Relaxed surfaces of IrTaO4 (I41md)

Miller indices refer to the conventional cell with roughly a = 6.8 Å, c = 6.0 Å. A slab's termination, or an adsorbate's site, needn't be the most stable one. Unless it was free, the lattice is the bulk crystal's, which may come from another functional.

A (301) slab (20 Ir, 80 O and 20 Ta atoms), relaxed in r2SCAN with the first 48 atoms held:
120
Lattice="10.1491 0 0 4.4975 12.7419 0 0 0 25.926" pbc="T T F"
O 8.763 4.072 11.01
O 11.011 10.443 11.01
O 2.798 1.177 11.34
O 3.688 3.698 11.34
Ta 4.408 5.609 11.323
O 5.047 7.548 11.34
O 5.937 10.069 11.34
Ta 6.657 11.98 11.323
O 7.748 0.848 11.664
O 9.997 7.218 11.664
Ir 1.867 2.923 11.89
Ir 4.115 9.294 11.89
O 6.039 5.033 12.155
O 8.287 11.404 12.155
Ir 9.575 0.203 12.417
O 10.189 2.096 12.436
O 11.113 4.714 12.436
Ir 11.823 6.574 12.417
O 12.438 8.467 12.436
O 13.362 11.085 12.436
O 5.239 1.733 12.723
O 7.488 8.104 12.723
Ta 9.483 3.817 12.904
Ta 11.732 10.188 12.904
O 3.496 5.931 13.117
O 5.744 12.302 13.117
Ta 7.042 1.097 13.43
O 7.68 3.036 13.447
O 8.57 5.557 13.447
Ta 9.291 7.468 13.43
O 9.929 9.407 13.447
O 10.819 11.928 13.447
O 2.481 2.707 13.771
O 4.73 9.078 13.771
Ir 6.749 4.783 13.997
Ir 8.998 11.153 13.997
O 8.672 0.521 14.262
O 10.921 6.892 14.262
O 3.598 0.202 14.543
Ir 4.308 2.062 14.524
O 4.922 3.955 14.543
O 5.846 6.573 14.543
Ir 6.557 8.433 14.524
O 7.171 10.326 14.543
O 10.121 3.592 14.83
O 12.37 9.963 14.83
Ta 4.216 5.677 15.011
Ta 6.465 12.047 15.011
O 0.168 0.279 7.104
O 2.098 5.365 7.138
O 10.603 3.345 7.624
O 12.754 9.835 7.563
Ir 4.016 5.329 8.045
O 3.509 7.373 8.049
Ir 6.238 12.094 8.012
Ir 2.29 3.719 8.385
Ir 4.334 9.1 8.407
O 7.85 4.374 8.543
O 10.038 10.742 8.514
O 4.84 10.951 8.616
Ta 9.686 0.141 8.841
Ta 12.04 6.399 8.802
O 6.069 8.492 9.021
Ta 11.707 10.126 9.033
O 3.599 2.389 9.077
Ta 9.534 3.792 9.08
O 11.11 8.153 9.088
O 8.871 1.87 9.249
O 10.209 5.737 9.201
O 12.44 12.068 9.157
O 5.263 5.427 9.539
O 7.417 11.678 9.529
Ir 7.048 1.078 9.836
Ir 9.328 7.446 9.846
O 1.166 3.117 10.028
O 13.456 9.479 10.067
O 5.245 0.239 10.202
O 6.205 2.876 10.265
Ir 6.976 4.693 10.321
O 8.5 9.249 10.333
Ir 9.203 11.084 10.306
O 7.579 6.565 10.382
O 2.578 6.24 10.635
Ta 4.51 1.988 10.651
Ta 6.843 8.324 10.717
O 4.861 12.688 10.659
O 6.105 1.428 15.236
O 8.354 7.797 15.234
O 1.039 1.035 15.533
O 2.407 4.914 15.527
O 3.286 7.405 15.53
O 4.656 11.284 15.533
Ta 1.777 2.954 15.753
O 7.417 4.546 15.831
Ta 4.022 9.327 15.753
O 9.665 10.914 15.832
Ir 9.343 0.284 16.061
Ir 11.59 6.655 16.06
O 3.44 2.37 16.319
O 5.686 8.739 16.315
O 8.456 1.984 16.748
Ir 9.181 3.923 16.66
O 9.833 5.889 16.749
Ir 11.43 10.295 16.661
O 12.083 12.259 16.748
O 4.98 5.406 16.819
O 10.704 8.354 16.75
O 7.229 11.778 16.82
Ta 6.545 1.271 17.076
Ta 8.793 7.642 17.077
O 10.951 3.301 17.298
O 13.199 9.67 17.301
Ta 6.718 4.792 17.522
Ta 8.966 11.164 17.523
O 5.148 0.274 17.804
O 6.083 2.925 17.805
O 7.395 6.645 17.805
O 8.33 9.295 17.805
O 8.306 4.233 18.465
O 10.554 10.601 18.465
